Relaxed structures from a DFT study of the reaction MoCl4* → MoCl3* + Cl* (further dissociation; following MoCl5 → MoCl4* + Cl*; the grafted Mo is bonded to four Al of the surface) on bare Al(111)

They can include metastable forms and reference structures, such as a clean host or a free molecule. Learned potentials proposed many of the starting structures, and made any amorphous part.

A slab (Al64Cl5Mo, net moment 1.6 μB), relaxed in r2SCAN+rVV10 with the first 32 atoms held:
70
Lattice="11.281 0 0 -5.6405 9.7696 0 0 0 22.5" pbc="T T F"
Al 0 1.628 6
Al 2.82 1.628 6
Al 5.641 1.628 6
Al 8.461 1.628 6
Al -1.41 4.071 6
Al 1.41 4.071 6
Al 4.23 4.071 6
Al 7.051 4.071 6
Al -2.82 6.513 6
Al 0 6.513 6
Al 2.82 6.513 6
Al 5.641 6.513 6
Al -4.23 8.956 6
Al -1.41 8.956 6
Al 1.41 8.956 6
Al 4.23 8.956 6
Al 1.41 0.814 8.303
Al 4.23 0.814 8.303
Al 7.051 0.814 8.303
Al 9.871 0.814 8.303
Al 0 3.257 8.303
Al 2.82 3.257 8.303
Al 5.64 3.257 8.303
Al 8.461 3.257 8.303
Al -1.41 5.699 8.303
Al 1.41 5.699 8.303
Al 4.23 5.699 8.303
Al 7.051 5.699 8.303
Al -2.82 8.141 8.303
Al 0 8.141 8.303
Al 2.82 8.141 8.303
Al 5.641 8.141 8.303
Al 2.821 4.89 10.549
Al -1.403 7.336 10.549
Al 2.809 0.007 10.614
Al 5.639 0.029 10.593
Al 8.477 0.004 10.553
Al 1.43 2.439 10.565
Al 4.241 2.416 10.619
Al 7.029 2.432 10.566
Al -1.405 2.477 10.586
Al -2.794 4.868 10.583
Al -0.028 4.878 10.585
Al 5.651 4.89 10.557
Al 1.414 7.321 10.551
Al 4.246 7.333 10.562
Al -4.216 7.359 10.576
Al -5.61 9.763 10.574
Al -0.03 1.633 12.807
Al 8.436 1.613 12.824
Al 7.028 4.049 12.83
Al 1.402 4.118 12.825
Al 4.25 4.123 12.82
Al -2.824 6.474 12.799
Al -1.356 8.9 12.838
Al 1.463 8.948 12.807
Al 0.018 6.513 12.859
Al 2.836 6.526 12.865
Al 5.664 6.542 12.852
Al 4.271 8.955 12.854
Al 2.769 1.743 12.992
Al 5.597 1.596 13.204
Al -1.413 4.066 13.22
Al -4.152 9 13.183
Mo 3.635 0.325 15.006
Cl -1.459 4.02 15.395
Cl 5.707 1.558 15.516
Cl 2.417 2.382 15.469
Cl -0.836 8.05 15.513
Cl -4.118 8.9 15.492

A slab (Al64Cl5Mo, net moment 1.5 μB), relaxed in r2SCAN+rVV10 with the first 32 atoms held:
70
Lattice="11.281 0 0 -5.6405 9.7696 0 0 0 22.5" pbc="T T F"
Al 0 1.628 6
Al 2.82 1.628 6
Al 5.641 1.628 6
Al 8.461 1.628 6
Al -1.41 4.071 6
Al 1.41 4.071 6
Al 4.23 4.071 6
Al 7.051 4.071 6
Al -2.82 6.513 6
Al 0 6.513 6
Al 2.82 6.513 6
Al 5.641 6.513 6
Al -4.23 8.956 6
Al -1.41 8.956 6
Al 1.41 8.956 6
Al 4.23 8.956 6
Al 1.41 0.814 8.303
Al 4.23 0.814 8.303
Al 7.051 0.814 8.303
Al 9.871 0.814 8.303
Al 0 3.257 8.303
Al 2.82 3.257 8.303
Al 5.64 3.257 8.303
Al 8.461 3.257 8.303
Al -1.41 5.699 8.303
Al 1.41 5.699 8.303
Al 4.23 5.699 8.303
Al 7.051 5.699 8.303
Al -2.82 8.141 8.303
Al 0 8.141 8.303
Al 2.82 8.141 8.303
Al 5.641 8.141 8.303
Al 8.458 0.005 10.537
Al -0.005 4.884 10.536
Al 2.794 0.015 10.559
Al 5.644 0.031 10.574
Al 1.43 2.433 10.57
Al 4.237 2.403 10.623
Al 7.026 2.438 10.594
Al 9.86 2.448 10.556
Al -2.829 4.907 10.594
Al 2.841 4.9 10.586
Al 5.663 4.871 10.585
Al -4.194 7.339 10.624
Al -1.437 7.307 10.573
Al 1.448 7.306 10.553
Al 4.226 7.301 10.586
Al -5.624 9.757 10.57
Al -1.395 8.945 12.711
Al 8.451 1.621 12.849
Al -0.073 1.671 12.8
Al -1.409 4.084 12.847
Al 1.398 4.091 12.803
Al 0.035 6.503 12.781
Al 1.436 8.929 12.783
Al 4.206 8.955 12.806
Al 4.274 4.04 12.853
Al 7.071 4.059 12.921
Al 5.686 6.489 12.853
Al 2.752 1.669 13.037
Al -4.301 8.993 13.024
Al 5.676 1.591 13.16
Al -2.773 6.505 13.177
Al 2.853 6.494 13.208
Mo -2.504 9.563 14.933
Cl 5.461 0.629 15.373
Cl 2.533 2.092 15.443
Cl 2.803 6.495 15.389
Cl -2.091 7.132 15.39
Cl -4.805 8.97 15.445

A slab (Al64Cl5Mo, net moment 1.6 μB), relaxed in r2SCAN+rVV10 with the first 32 atoms held:
70
Lattice="11.281 0 0 -5.6405 9.7696 0 0 0 22.5" pbc="T T F"
Al 0 1.628 6
Al 2.82 1.628 6
Al 5.64 1.628 6
Al 8.461 1.628 6
Al -1.41 4.071 6
Al 1.41 4.071 6
Al 4.23 4.071 6
Al 7.051 4.071 6
Al -2.82 6.513 6
Al 0 6.513 6
Al 2.82 6.513 6
Al 5.64 6.513 6
Al -4.23 8.956 6
Al -1.41 8.956 6
Al 1.41 8.956 6
Al 4.23 8.956 6
Al 1.41 0.814 8.303
Al 4.23 0.814 8.303
Al 7.051 0.814 8.303
Al 9.871 0.814 8.303
Al 0 3.257 8.303
Al 2.82 3.257 8.303
Al 5.64 3.257 8.303
Al 8.461 3.257 8.303
Al -1.41 5.699 8.303
Al 1.41 5.699 8.303
Al 4.23 5.699 8.303
Al 7.051 5.699 8.303
Al -2.82 8.141 8.303
Al 0 8.141 8.303
Al 2.82 8.141 8.303
Al 5.64 8.141 8.303
Al 8.462 0.006 10.55
Al 5.63 0.008 10.556
Al 7.036 2.45 10.562
Al 9.867 2.437 10.55
Al 1.404 2.455 10.555
Al 4.218 2.474 10.575
Al 0.007 4.912 10.603
Al 2.826 4.884 10.617
Al 5.609 4.879 10.574
Al 8.448 4.89 10.555
Al -1.389 7.316 10.566
Al 1.393 7.305 10.609
Al 4.214 7.325 10.557
Al -4.232 7.361 10.587
Al -5.614 9.757 10.586
Al -2.847 9.755 10.582
Al -0.026 1.618 12.848
Al 2.825 1.592 12.803
Al -1.463 4.063 12.812
Al -2.795 6.499 12.827
Al 5.671 6.521 12.802
Al -1.389 8.937 12.829
Al 1.388 9.006 12.816
Al 4.229 8.992 12.836
Al 8.442 1.64 12.864
Al 5.618 1.66 12.853
Al 1.349 3.999 12.892
Al 7.013 4.073 12.853
Al 2.861 6.614 12.927
Al 4.153 4.116 13.183
Al 0.046 6.484 13.207
Al -4.227 8.957 13.218
Mo 2.055 5.295 15.005
Cl -4.222 8.879 15.393
Cl 0.897 3.232 15.502
Cl 4.169 4.103 15.492
Cl -0.036 6.493 15.517
Cl 3.242 7.353 15.486

A slab (Al64Cl5Mo), relaxed in r2SCAN+rVV10 with the first 32 atoms held:
70
Lattice="11.281 0 0 -5.6405 9.7696 0 0 0 22.5" pbc="T T F"
Al 0 1.628 6
Al 2.82 1.628 6
Al 5.64 1.628 6
Al 8.461 1.628 6
Al -1.41 4.071 6
Al 1.41 4.071 6
Al 4.23 4.071 6
Al 7.051 4.071 6
Al -2.82 6.513 6
Al 0 6.513 6
Al 2.82 6.513 6
Al 5.64 6.513 6
Al -4.23 8.956 6
Al -1.41 8.956 6
Al 1.41 8.956 6
Al 4.23 8.956 6
Al 1.41 0.814 8.303
Al 4.23 0.814 8.303
Al 7.051 0.814 8.303
Al 9.871 0.814 8.303
Al 0 3.257 8.303
Al 2.82 3.257 8.303
Al 5.64 3.257 8.303
Al 8.461 3.257 8.303
Al -1.41 5.699 8.303
Al 1.41 5.699 8.303
Al 4.23 5.699 8.303
Al 7.051 5.699 8.303
Al -2.82 8.141 8.303
Al 0 8.141 8.303
Al 2.82 8.141 8.303
Al 5.64 8.141 8.303
Al 5.642 4.893 10.549
Al 1.402 7.339 10.535
Al -2.84 9.711 10.5
Al 5.574 0.023 10.552
Al 8.513 0.035 10.556
Al -1.374 2.453 10.63
Al 4.204 2.457 10.61
Al 7.069 2.477 10.566
Al 2.797 4.847 10.64
Al -2.792 4.887 10.579
Al 0.033 4.859 10.611
Al -1.439 7.35 10.551
Al 7.027 7.335 10.59
Al 4.207 7.36 10.605
Al 5.64 9.725 10.555
Al 1.417 2.446 10.715
Al 1.396 9.215 12.699
Al 2.878 1.163 12.844
Al 5.627 1.733 12.845
Al -0.152 6.559 12.765
Al -0.007 1.295 12.907
Al 8.518 1.708 12.9
Al 4.278 4.105 12.898
Al 7.119 4.132 12.875
Al 2.845 6.439 12.859
Al -2.869 6.586 12.878
Al 5.619 6.595 12.898
Al -1.185 3.983 13.022
Al -4.254 8.818 13.859
Al 3.833 8.789 13.877
Al -1.086 8.852 13.903
Al 0.996 4.943 14.522
Mo 1.321 7.552 14.54
Cl 2.683 3.459 14.895
Cl 3.286 8.524 16.016
Cl -4.228 8.947 15.997
Cl -0.345 9.09 15.975
Cl 0.73 5.839 16.504

A slab (Al64Cl5Mo), relaxed in r2SCAN+rVV10 with the first 32 atoms held:
70
Lattice="11.281 0 0 -5.6405 9.7696 0 0 0 22.5" pbc="T T F"
Al 0 1.628 6
Al 2.82 1.628 6
Al 5.64 1.628 6
Al 8.461 1.628 6
Al -1.41 4.071 6
Al 1.41 4.071 6
Al 4.23 4.071 6
Al 7.051 4.071 6
Al -2.82 6.513 6
Al 0 6.513 6
Al 2.82 6.513 6
Al 5.64 6.513 6
Al -4.23 8.956 6
Al -1.41 8.956 6
Al 1.41 8.956 6
Al 4.23 8.956 6
Al 1.41 0.814 8.303
Al 4.23 0.814 8.303
Al 7.051 0.814 8.303
Al 9.871 0.814 8.303
Al 0 3.257 8.303
Al 2.82 3.257 8.303
Al 5.64 3.257 8.303
Al 8.461 3.257 8.303
Al -1.41 5.699 8.303
Al 1.41 5.699 8.303
Al 4.23 5.699 8.303
Al 7.051 5.699 8.303
Al -2.82 8.141 8.303
Al 0 8.141 8.303
Al 2.82 8.141 8.303
Al 5.64 8.141 8.303
Al 0.028 0.023 10.493
Al 4.169 2.45 10.518
Al 0.014 4.922 10.549
Al 8.419 4.916 10.536
Al 0.028 9.687 10.505
Al 1.399 2.441 10.629
Al -1.428 2.476 10.621
Al 6.992 2.462 10.607
Al 5.628 4.923 10.574
Al -1.462 7.327 10.584
Al 1.441 7.276 10.632
Al 4.243 7.309 10.559
Al 2.862 9.75 10.556
Al -4.233 7.38 10.729
Al 2.866 0.025 10.842
Al 2.781 4.823 11.392
Al 5.177 1.107 12.784
Al 8.241 1.55 12.811
Al -1.519 5.58 12.809
Al 5.399 8.436 12.81
Al -0.161 1.375 12.863
Al 4.796 3.693 12.862
Al 1.402 8.967 12.891
Al 0.625 3.97 12.96
Al 7.398 4.214 12.971
Al 3.169 7 13.005
Al 2.625 2.177 13.241
Al -1.203 8.269 13.175
Al -3.749 6.971 13.481
Al 0.799 6.478 14.026
Mo 2.818 4.723 14.208
Al -1.637 3.238 14.305
Al 5.267 5.869 14.268
Cl -2.671 8.349 15.034
Cl 2.511 2.444 15.487
Cl 1.18 5.774 16.077
Cl 4.547 5.199 16.219
Cl -1.751 3.146 16.411
